Relaxed structures: Fm-3m RbI(100) on P21/c La2SiO5(100)

2 cells of RbI(100) on 1 of La2SiO5(100), with [010] along [001]; the film is strained by +2.5% and −4.2% in the plane and +0.4% along its normal. The learned potential PET-MAD placed the film on the substrate, for up to three pairs of terminations. DFT then relaxed up to 6 Å on each side of the interface, with the rest of the substrate held and the rest of the film rigid, and the same atoms of each slab alone.

The interface (10 I, 24 La, 60 O, 10 Rb and 12 Si atoms), relaxed in r2SCAN+rVV10:
116
Lattice="7.0117 0 0 0 7.5015 0 0 0 56" pbc="T T F"
O 3.188 2.057 7.249
O 5.381 4.184 7.209
La 3.077 4.416 7.228
La 6.583 6.833 7.226
O 1.875 7.061 7.206
O 6.694 1.685 7.259
Si 2.995 0.573 7.839
Si 6.502 3.172 7.843
O 0.812 4.177 7.876
O 4.316 7.069 7.875
O 2.751 0.82 9.482
O 6.256 2.931 9.486
O 3.131 4.634 9.479
O 6.638 6.611 9.478
La 0.793 4.695 10.362
La 4.298 6.557 10.36
La 0.518 1.007 10.605
La 4.025 2.742 10.609
O 5.261 0.927 11.49
O 1.755 2.817 11.492
O 5.526 4.762 11.559
O 2.02 6.491 11.559
O 0.614 0.531 13.071
O 4.12 3.22 13.071
Si 5.333 4.335 13.123
Si 1.827 6.917 13.123
O 3.093 0.281 13.7
O 6.598 3.47 13.7
La 5.428 1.155 13.918
La 1.922 2.596 13.918
O 1.589 5.646 14.078
O 5.095 5.607 14.078
O 0.286 1.856 15.708
O 3.792 1.895 15.708
La 6.964 4.905 15.868
La 3.458 6.347 15.868
O 2.288 4.032 16.086
O 5.793 7.221 16.086
Si 0.047 0.585 16.663
Si 3.553 3.166 16.663
O 4.766 4.281 16.715
O 1.26 6.971 16.715
O 6.862 0.994 18.24
O 3.356 2.757 18.24
O 0.116 4.699 18.296
O 3.622 6.553 18.296
La 4.862 4.686 19.189
La 1.357 6.566 19.189
La 4.567 0.935 19.391
La 1.062 2.816 19.391
O 2.303 0.948 20.284
O 5.808 2.802 20.284
O 2.568 4.744 20.34
O 6.074 6.508 20.34
O 4.664 0.531 21.865
O 1.158 3.22 21.865
Si 2.371 4.335 21.916
Si 5.877 6.917 21.916
O 0.131 0.281 22.494
O 3.637 3.47 22.494
La 2.466 1.155 22.712
La 5.972 2.596 22.712
O 2.132 5.607 22.872
O 5.638 5.646 22.872
O 0.83 1.895 24.502
O 4.335 1.856 24.502
La 4.002 4.905 24.662
La 0.496 6.347 24.662
O 6.337 4.032 24.879
O 2.831 7.221 24.879
Si 4.097 0.585 25.457
Si 0.591 3.166 25.457
O 1.804 4.281 25.508
O 5.31 6.971 25.508
O 3.903 0.997 27.032
O 0.397 2.753 27.032
O 4.167 4.688 27.087
O 0.661 6.564 27.087
La 1.888 4.728 27.974
La 5.394 6.524 27.974
La 1.629 0.921 28.215
La 5.135 2.829 28.215
O 6.317 0.914 29.065
O 2.812 2.836 29.065
O 6.668 4.676 29.16
O 3.162 6.576 29.161
O 1.617 0.451 30.671
O 5.123 3.3 30.67
Si 6.41 4.357 30.781
Si 2.904 6.895 30.782
O 4.043 0.424 31.387
La 6.38 0.809 31.363
La 2.874 2.94 31.363
O 0.537 3.327 31.386
O 2.717 5.492 31.553
O 6.224 5.761 31.552
Rb 0.7 4.612 33.952
Rb 4.202 6.645 33.956
I 0.876 0.694 34.337
I 4.383 3.061 34.336
I 0.733 3.95 37.726
I 4.239 7.295 37.727
Rb 0.73 0.178 37.862
Rb 4.236 3.564 37.862
Rb 0.735 3.742 41.453
I 4.241 3.742 41.453
I 0.735 7.493 41.453
Rb 4.241 7.493 41.453
Rb 0.745 0 45.126
I 0.734 3.741 45.12
Rb 4.251 3.751 45.126
I 4.24 7.492 45.12
Rb 0.736 3.744 48.775
I 4.241 3.744 48.797
I 0.735 7.494 48.797
Rb 4.242 7.495 48.775

The strained slab of Fm-3m RbI(100) alone (10 I and 10 Rb atoms), relaxed in r2SCAN+rVV10:
20
Lattice="7.0117 0 0 0 7.5015 0 0 0 28" pbc="T T F"
I 4.257 3.739 6.65
Rb 0.75 3.731 6.717
I 0.729 7.499 6.671
Rb 4.238 7.482 6.683
Rb 4.25 3.751 10.331
Rb 0.742 7.489 10.346
I 4.245 7.5 10.338
I 0.745 3.746 10.353
Rb 0.739 3.734 14.006
I 4.245 3.734 14.006
I 0.739 7.485 14.006
Rb 4.245 7.485 14.006
I 0.738 3.734 17.673
Rb 4.255 3.743 17.679
Rb 0.749 7.494 17.679
I 4.244 7.485 17.673
Rb 0.74 3.737 21.328
Rb 4.246 7.488 21.328
I 4.245 3.736 21.35
I 0.739 7.487 21.35
